Relaxed crystal structures

Sc4O (Cmce), relaxed in r2SCAN:
{"group": "Cmce", "cell": {"a": 6.4, "b": 11.4, "c": 5.305}, "sites": [["Sc", "8e", 0.25, 0.0706, 0.25], ["Sc", "8f", 0, 0.1681, 0.7818], ["O", "4a", 0, 0, 0]]}

Pd2Cu2H (Cmce), relaxed in r2SCAN:
{"group": "Cmce", "cell": {"a": 5.653, "b": 9.011, "c": 4.359}, "sites": [["Pd", "8e", 0.25, 0.1009, 0.25], ["Cu", "8f", 0, 0.1582, 0.7472], ["H", "4a", 0, 0, 0]]}

Rh2Zn2H (Cmce), relaxed in r2SCAN:
{"group": "Cmce", "cell": {"a": 6.035, "b": 8.67, "c": 4.345}, "sites": [["Zn", "8e", 0.25, 0.1231, 0.25], ["Rh", "8f", 0, 0.1338, 0.7332], ["H", "4a", 0, 0, 0]]}

Ni2Zn2H (Cmce), relaxed in r2SCAN:
{"group": "Cmce", "cell": {"a": 5.862, "b": 8.257, "c": 4.12}, "sites": [["Zn", "8e", 0.25, 0.1247, 0.25], ["Ni", "8f", 0, 0.1344, 0.7342], ["H", "4a", 0, 0, 0]]}

Mg2Ni2H (Cmce), relaxed in r2SCAN:
{"group": "Cmce", "cell": {"a": 6.121, "b": 8.704, "c": 4.333}, "sites": [["Mg", "8e", 0.25, 0.123, 0.25], ["Ni", "8f", 0, 0.1341, 0.7456], ["H", "4a", 0, 0, 0]]}

Mg2Pd2H (Cmce), relaxed in r2SCAN:
{"group": "Cmce", "cell": {"a": 6.294, "b": 9.263, "c": 4.578}, "sites": [["Mg", "8e", 0.25, 0.1197, 0.25], ["Pd", "8f", 0, 0.1381, 0.7404], ["H", "4a", 0, 0, 0]]}

Mg2Pd2H (Cmce), relaxed in PBEsol:
{"group": "Cmce", "cell": {"a": 6.261, "b": 9.238, "c": 4.563}, "sites": [["Mg", "8e", 0.25, 0.1191, 0.25], ["Pd", "8f", 0, 0.1389, 0.7404], ["H", "4a", 0, 0, 0]]}

Mn2Rh2H (Cmce), relaxed in r2SCAN:
{"group": "Cmce", "cell": {"a": 6.144, "b": 8.836, "c": 4.417}, "sites": [["Mn", "8e", 0.25, 0.1234, 0.25], ["Rh", "8f", 0, 0.1344, 0.7342], ["H", "4a", 0, 0, 0]]}

Mn2Pd2H (Cmce), relaxed in r2SCAN:
{"group": "Cmce", "cell": {"a": 5.795, "b": 9.399, "c": 4.6}, "sites": [["Mn", "8e", 0.25, 0.1124, 0.25], ["Pd", "8f", 0, 0.1465, 0.7486], ["H", "4a", 0, 0, 0]]}

Mn2Ni2H (Cmce), relaxed in r2SCAN:
{"group": "Cmce", "cell": {"a": 5.696, "b": 8.714, "c": 4.157}, "sites": [["Mn", "8e", 0.25, 0.1142, 0.25], ["Ni", "8f", 0, 0.1526, 0.7489], ["H", "4a", 0, 0, 0]]}

Fe2Rh2H (Cmce), relaxed in r2SCAN:
{"group": "Cmce", "cell": {"a": 5.743, "b": 9.007, "c": 4.347}, "sites": [["Fe", "8e", 0.25, 0.111, 0.25], ["Rh", "8f", 0, 0.1479, 0.7386], ["H", "4a", 0, 0, 0]]}

Li2Pd2H (Cmce), relaxed in PBEsol:
{"group": "Cmce", "cell": {"a": 5.725, "b": 8.879, "c": 4.34}, "sites": [["Li", "8e", 0.25, 0.1017, 0.25], ["Pd", "8f", 0, 0.1503, 0.7487], ["H", "4a", 0, 0, 0]]}

Mg2Pt2H (Cmce), relaxed in PBEsol:
{"group": "Cmce", "cell": {"a": 6.016, "b": 9.367, "c": 4.621}, "sites": [["Mg", "8e", 0.25, 0.1171, 0.25], ["Pt", "8f", 0, 0.1408, 0.7417], ["H", "4a", 0, 0, 0]]}

Hf2Co2H (Cmce), relaxed in PBEsol:
{"group": "Cmce", "cell": {"a": 6.146, "b": 9.432, "c": 4.32}, "sites": [["Hf", "8e", 0.25, 0.1234, 0.25], ["Co", "8f", 0, 0.1501, 0.7477], ["H", "4a", 0, 0, 0]]}

Ti4N (Cmce), relaxed in r2SCAN:
{"group": "Cmce", "cell": {"a": 5.851, "b": 10.402, "c": 4.816}, "sites": [["Ti", "8e", 0.25, 0.0735, 0.25], ["Ti", "8f", 0, 0.1687, 0.7737], ["N", "4a", 0, 0, 0]]}

Ti4O (Cmce), relaxed in PBEsol:
{"group": "Cmce", "cell": {"a": 5.855, "b": 10.208, "c": 4.685}, "sites": [["Ti", "8e", 0.25, 0.0797, 0.25], ["Ti", "8f", 0, 0.1681, 0.7505], ["O", "4a", 0, 0, 0]]}

Ti4O (Cmce), relaxed in r2SCAN:
{"group": "Cmce", "cell": {"a": 5.906, "b": 10.311, "c": 4.72}, "sites": [["Ti", "8e", 0.25, 0.0789, 0.25], ["Ti", "8f", 0, 0.1682, 0.7522], ["O", "4a", 0, 0, 0]]}

Zr4O (Cmce), relaxed in r2SCAN:
{"group": "Cmce", "cell": {"a": 6.505, "b": 11.406, "c": 5.172}, "sites": [["Zr", "8e", 0.25, 0.078, 0.25], ["Zr", "8f", 0, 0.167, 0.7506], ["O", "4a", 0, 0, 0]]}
